Relaxed structures: F-43m GaSb(110) on Fm-3m CaO(100)

4 cells of GaSb(110) on 9 of CaO(100), with [1-11] along [011]; the film is strained by +1.9% and −3.9% in the plane and +0.5% along its normal. The learned potential PET-MAD placed the film on the substrate, for up to three pairs of terminations. DFT then relaxed up to 6 Å on each side of the interface, with the rest of the substrate held and the rest of the film rigid, and the same atoms of each slab alone.

The interface (72 Ca, 44 Ga, 72 O and 44 Sb atoms), relaxed in r2SCAN+rVV10:
232
Lattice="-10.1675 0 0 -3.3892 -10.1675 0 0 0 56" pbc="T T F"
Ca -11.861 -8.476 7.108
Ca -8.472 -8.476 7.108
Ca -5.083 -8.476 7.108
O -10.168 -6.781 7.139
O -6.779 -6.781 7.139
O -3.39 -6.781 7.139
Ca -11.861 -5.087 7.108
Ca -8.472 -5.087 7.108
Ca -5.083 -5.087 7.108
O -10.168 -3.392 7.139
O -6.779 -3.392 7.139
O -3.39 -3.392 7.139
Ca -8.472 -1.698 7.108
Ca -5.083 -1.698 7.108
Ca -1.694 -1.698 7.108
O -6.779 -0.003 7.139
O -3.39 -0.003 7.139
O -0.001 -0.003 7.139
O -11.863 -8.473 9.484
O -8.474 -8.473 9.484
O -5.085 -8.473 9.484
Ca -10.167 -6.779 9.474
Ca -6.778 -6.779 9.474
Ca -3.389 -6.779 9.474
O -8.474 -5.084 9.484
O -5.085 -5.084 9.484
O -1.695 -5.084 9.484
Ca -10.167 -3.39 9.474
Ca -6.778 -3.39 9.474
Ca -3.389 -3.39 9.474
O -8.474 -1.695 9.484
O -5.085 -1.695 9.484
O -1.695 -1.695 9.484
Ca -10.167 -0.001 9.474
Ca -6.778 -0.001 9.474
Ca -3.389 -0.001 9.474
Ca -11.862 -8.473 11.866
Ca -8.473 -8.473 11.866
Ca -5.084 -8.473 11.866
O -10.168 -6.778 11.866
O -6.778 -6.778 11.866
O -3.389 -6.778 11.866
Ca -8.473 -5.084 11.866
Ca -5.084 -5.084 11.866
Ca -1.695 -5.084 11.866
O -10.168 -3.389 11.866
O -6.778 -3.389 11.866
O -3.389 -3.389 11.866
Ca -8.473 -1.695 11.866
Ca -5.084 -1.695 11.866
Ca -1.695 -1.695 11.866
O -6.778 0 11.866
O -3.389 0 11.866
O 0 0 11.866
O -11.862 -8.473 14.262
O -8.473 -8.473 14.262
O -5.084 -8.473 14.262
Ca -10.168 -6.778 14.262
Ca -6.778 -6.778 14.262
Ca -3.389 -6.778 14.262
O -8.473 -5.084 14.262
O -5.084 -5.084 14.262
O -1.695 -5.084 14.262
Ca -10.168 -3.389 14.262
Ca -6.778 -3.389 14.262
Ca -3.389 -3.389 14.262
O -8.473 -1.695 14.262
O -5.084 -1.695 14.262
O -1.695 -1.695 14.262
Ca -6.778 0 14.262
Ca -3.389 0 14.262
Ca 0 0 14.262
Ca -11.862 -8.473 16.659
Ca -8.473 -8.473 16.659
Ca -5.084 -8.473 16.659
O -10.168 -6.778 16.659
O -6.778 -6.778 16.659
O -3.389 -6.778 16.659
Ca -8.473 -5.084 16.659
Ca -5.084 -5.084 16.659
Ca -1.695 -5.084 16.659
O -10.168 -3.389 16.659
O -6.778 -3.389 16.659
O -3.389 -3.389 16.659
Ca -8.473 -1.695 16.659
Ca -5.084 -1.695 16.659
Ca -1.695 -1.695 16.659
O -6.778 0 16.659
O -3.389 0 16.659
O 0 0 16.659
O -11.862 -8.473 19.055
O -8.473 -8.473 19.055
O -5.084 -8.473 19.055
Ca -10.168 -6.778 19.055
Ca -6.778 -6.778 19.055
Ca -3.389 -6.778 19.055
O -8.473 -5.084 19.055
O -5.084 -5.084 19.055
O -1.695 -5.084 19.055
Ca -10.168 -3.389 19.055
Ca -6.778 -3.389 19.055
Ca -3.389 -3.389 19.055
O -8.473 -1.695 19.055
O -5.084 -1.695 19.055
O -1.695 -1.695 19.055
Ca -6.778 0 19.055
Ca -3.389 0 19.055
Ca 0 0 19.055
O -10.166 -10.163 21.449
Ca -11.862 -8.477 21.449
Ca -8.481 -8.466 21.441
Ca -5.078 -8.47 21.437
O -10.171 -6.79 21.439
O -6.776 -6.775 21.45
Ca -8.475 -5.085 21.442
O -6.781 -3.401 21.444
Ca -5.089 -1.701 21.433
Ca -1.695 -1.702 21.358
O -3.387 -6.778 21.455
Ca -11.86 -5.08 21.455
Ca -5.082 -5.091 21.457
O -3.358 -3.361 21.477
O -10.198 -3.349 21.488
Ca -8.475 -1.697 21.46
O -3.363 -0.033 21.467
O -0.032 -0.042 21.48
O -5.086 -8.525 23.679
O -8.475 -5.118 23.725
O -1.693 -5.033 23.713
O -8.495 -1.681 23.748
O -5.05 -1.73 23.682
Ca -6.861 -10.091 23.826
O -11.866 -8.504 23.766
O -8.474 -8.465 23.757
Ca -10.172 -6.792 23.814
Ca -6.773 -6.772 23.85
O -5.081 -5.085 23.8
Ca -6.785 -3.381 23.821
Ca -13.495 -10.13 23.878
Ca -3.378 -6.784 23.869
Ca -10.106 -3.456 23.946
Ca -3.433 -3.454 23.891
Ca -6.774 -0.016 23.866
O -1.749 -1.709 24.633
Ga -2.204 -1.291 26.437
Sb -4.951 -1.31 26.642
Sb -4.951 -8.804 26.66
Sb -11.669 -6.458 26.84
Sb -8.319 -3.962 26.807
Ga -5.792 -3.698 27.364
Ga -12.649 -8.784 27.468
Ga -9.174 -6.319 27.528
Sb -1.403 -2.593 28.824
Ga -5.441 -0.318 29.045
Ga -5.436 -7.883 29.099
Sb -4.709 -5.307 29.118
Ga -2.09 -5.141 29.072
Ga -8.97 -2.75 29.09
Sb -8.079 -0.255 29.119
Sb -8.057 -7.939 29.196
Sb -11.528 -6.517 31.236
Ga -2.118 -1.499 31.182
Ga -12.284 -9.078 31.265
Sb -4.716 -9.127 31.293
Ga -8.929 -6.551 31.291
Sb -8.153 -4.017 31.259
Ga -5.546 -4.009 31.279
Sb -4.725 -1.495 31.284
Sb -8.115 -7.829 33.433
Ga -5.517 -7.817 33.433
Sb -4.726 -5.287 33.433
Ga -2.128 -5.276 33.433
Ga -8.906 -2.734 33.433
Sb -1.337 -2.745 33.433
Sb -8.115 -0.203 33.433
Ga -5.517 -0.192 33.433
Ga -12.296 -9.088 35.604
Sb -4.726 -9.1 35.604
Sb -11.504 -6.558 35.604
Ga -8.907 -6.546 35.604
Sb -8.115 -4.016 35.604
Ga -5.517 -4.005 35.604
Sb -4.726 -1.474 35.604
Ga -2.128 -1.463 35.604
Sb -8.115 -7.829 37.775
Ga -5.517 -7.817 37.775
Sb -4.726 -5.287 37.775
Ga -2.128 -5.276 37.775
Ga -8.906 -2.734 37.775
Sb -1.337 -2.745 37.775
Sb -8.115 -0.203 37.775
Ga -5.517 -0.192 37.775
Ga -12.296 -9.088 39.946
Sb -4.726 -9.1 39.946
Sb -11.504 -6.558 39.946
Ga -8.907 -6.546 39.946
Sb -8.115 -4.016 39.946
Ga -5.517 -4.005 39.946
Sb -4.726 -1.474 39.946
Ga -2.128 -1.463 39.946
Sb -8.115 -7.829 42.117
Ga -5.517 -7.817 42.117
Sb -4.726 -5.287 42.117
Ga -2.128 -5.276 42.117
Ga -8.906 -2.734 42.117
Sb -1.337 -2.745 42.117
Sb -8.115 -0.203 42.117
Ga -5.517 -0.192 42.117
Ga -12.296 -9.071 44.27
Sb -4.734 -9.076 44.308
Sb -11.512 -6.534 44.308
Ga -8.907 -6.529 44.27
Sb -8.123 -3.992 44.308
Ga -5.518 -3.987 44.27
Sb -4.734 -1.45 44.308
Ga -2.129 -1.445 44.27
Sb -8.104 -7.833 46.42
Sb -4.715 -5.291 46.42
Sb -1.326 -2.749 46.42
Sb -8.104 -0.207 46.42
Ga -5.491 -7.835 46.557
Ga -2.102 -5.294 46.557
Ga -8.88 -2.752 46.557
Ga -5.491 -0.21 46.557
Ga -12.592 -8.715 48.106
Ga -9.203 -6.173 48.106
Ga -5.813 -3.631 48.106
Ga -2.424 -1.089 48.106
Sb -4.882 -8.944 48.91
Sb -11.661 -6.402 48.91
Sb -8.271 -3.86 48.91
Sb -4.882 -1.318 48.91

The strained slab of F-43m GaSb(110) alone (44 Ga and 44 Sb atoms), relaxed in r2SCAN+rVV10:
88
Lattice="-10.1675 0 0 -3.3892 -10.1675 0 0 0 35.84" pbc="T T F"
Sb -4.905 -8.964 6.787
Sb -11.683 -6.422 6.788
Sb -8.294 -3.88 6.787
Sb -4.905 -1.338 6.787
Ga -12.608 -8.748 7.572
Ga -9.219 -6.205 7.572
Ga -5.83 -3.663 7.572
Ga -2.441 -1.122 7.571
Ga -5.511 -7.859 9.146
Ga -2.122 -5.317 9.146
Ga -8.901 -2.776 9.146
Ga -5.512 -0.234 9.146
Sb -8.123 -7.858 9.273
Sb -4.734 -5.316 9.272
Sb -1.344 -2.774 9.272
Sb -8.123 -0.233 9.272
Ga -12.318 -9.093 11.432
Sb -4.754 -9.097 11.383
Sb -11.533 -6.556 11.383
Ga -8.929 -6.551 11.432
Sb -8.143 -4.014 11.383
Ga -5.54 -4.009 11.432
Sb -4.754 -1.472 11.383
Ga -2.151 -1.467 11.432
Sb -8.134 -7.848 13.579
Ga -5.536 -7.837 13.579
Sb -4.744 -5.306 13.579
Ga -2.147 -5.295 13.579
Ga -8.925 -2.753 13.579
Sb -1.355 -2.764 13.579
Sb -8.134 -0.223 13.579
Ga -5.536 -0.211 13.579
Ga -12.314 -9.108 15.75
Ga -8.925 -6.566 15.75
Ga -5.536 -4.024 15.75
Ga -2.147 -1.482 15.75
Sb -4.744 -9.119 15.75
Sb -11.523 -6.577 15.75
Sb -8.134 -4.035 15.75
Sb -4.744 -1.493 15.75
Sb -8.134 -7.848 17.921
Ga -5.536 -7.837 17.921
Sb -4.744 -5.306 17.921
Ga -2.147 -5.295 17.921
Ga -8.925 -2.753 17.921
Sb -1.355 -2.764 17.921
Sb -8.134 -0.223 17.921
Ga -5.536 -0.211 17.921
Ga -12.314 -9.108 20.092
Sb -4.744 -9.119 20.092
Sb -11.523 -6.577 20.092
Ga -8.925 -6.566 20.092
Sb -8.134 -4.035 20.092
Ga -5.536 -4.024 20.092
Sb -4.744 -1.493 20.092
Ga -2.147 -1.482 20.092
Sb -8.134 -7.848 22.263
Ga -5.536 -7.837 22.263
Sb -4.744 -5.306 22.263
Ga -2.147 -5.295 22.263
Ga -8.925 -2.753 22.263
Sb -1.355 -2.764 22.263
Sb -8.134 -0.223 22.263
Ga -5.536 -0.211 22.263
Ga -12.315 -9.09 24.416
Ga -8.925 -6.549 24.416
Ga -5.536 -4.007 24.416
Ga -2.147 -1.465 24.416
Sb -4.753 -9.095 24.454
Sb -11.531 -6.553 24.454
Sb -8.142 -4.011 24.454
Sb -4.753 -1.47 24.454
Sb -8.123 -7.853 26.567
Sb -4.733 -5.311 26.567
Sb -1.344 -2.769 26.567
Sb -8.123 -0.227 26.567
Ga -5.509 -7.855 26.703
Ga -2.12 -5.313 26.703
Ga -8.899 -2.771 26.703
Ga -5.509 -0.229 26.703
Ga -12.61 -8.734 28.252
Ga -9.221 -6.193 28.252
Ga -5.832 -3.651 28.252
Ga -2.443 -1.109 28.252
Sb -4.901 -8.963 29.056
Sb -11.679 -6.421 29.056
Sb -8.29 -3.879 29.056
Sb -4.901 -1.337 29.056
